Relaxed point defects in In7Zn18Li3Au28 (R3)

Each is one defect in a periodic cell, named by the atoms that it adds and removes. Nearby atoms may have rearranged, and its site needn't be the most stable one. Unless it was free, the lattice is the bulk crystal's, which may come from another functional.

One interstitial H atom (Au28HIn7Li3Zn18), relaxed in r2SCAN with the lattice free:
57
Lattice="-0.0642 -0.0405 9.0976 9.5161 -5.4302 -3.0744 9.531 5.5301 2.943" pbc="T T T"
Au 9.461 -5.375 -1.523
Au 11.344 -3.193 -0.655
Au 9.185 -1.086 -0.597
Au 4.58 -0.828 -0.5
Zn 13.747 -2.145 0.344
Zn 16.779 -0.973 0.318
Zn 7.045 0.243 0.385
Zn 8.914 -3.645 0.495
Au 12.28 2.47 1.437
Au 6.731 -2.31 1.484
In 10.919 -1.511 1.616
In 4.105 0.847 1.704
Au 13.286 -0.19 2.254
Au 16.225 0.603 2.444
Au 6.512 2.031 2.424
Au 9.411 2.918 2.426
Au 3.868 -1.833 2.512
Au 8.618 -0.129 2.453
Au 10.673 -4.105 2.563
Zn 10.995 0.969 3.248
Li 12.982 -2.86 3.427
Zn 6.127 -0.641 3.446
Zn 14.03 2.099 3.449
Zn 11.631 4.22 3.378
Zn 8.471 -2.667 3.46
Zn 1.58 -0.329 3.56
Au 10.689 -1.481 4.473
Au 3.811 0.601 4.494
In 14.855 -0.688 4.621
In 9.43 -5.425 4.715
In 8.148 1.604 4.655
Au 12.574 0.723 5.326
Au 10.526 2.852 5.35
Au 17.256 0.487 5.408
H 4.926 1.669 5.418
Au 5.981 3.207 5.418
Au 7.183 -4.022 5.494
Au 5.001 -1.899 5.521
Au 7.897 -1.028 5.517
Zn 12.627 -1.819 6.294
Zn 9.586 -2.924 6.44
Li 15.021 1.78 6.396
Zn 10.197 0.243 6.501
Zn 8.372 4.105 6.49
Zn 2.763 -0.614 6.609
Zn 5.832 0.441 6.614
Au 14.906 -0.789 7.478
Au 8.1 1.605 7.501
In 6.716 -2.346 7.742
In 12.177 2.354 7.65
Au 12.068 -0.33 8.397
Au 2.298 1.25 8.557
Au 5.273 2.102 8.61
Au 9.994 3.764 8.577
Zn 14.276 1.048 9.313
Li 9.929 1.211 9.501
Zn 7.534 3.332 9.471
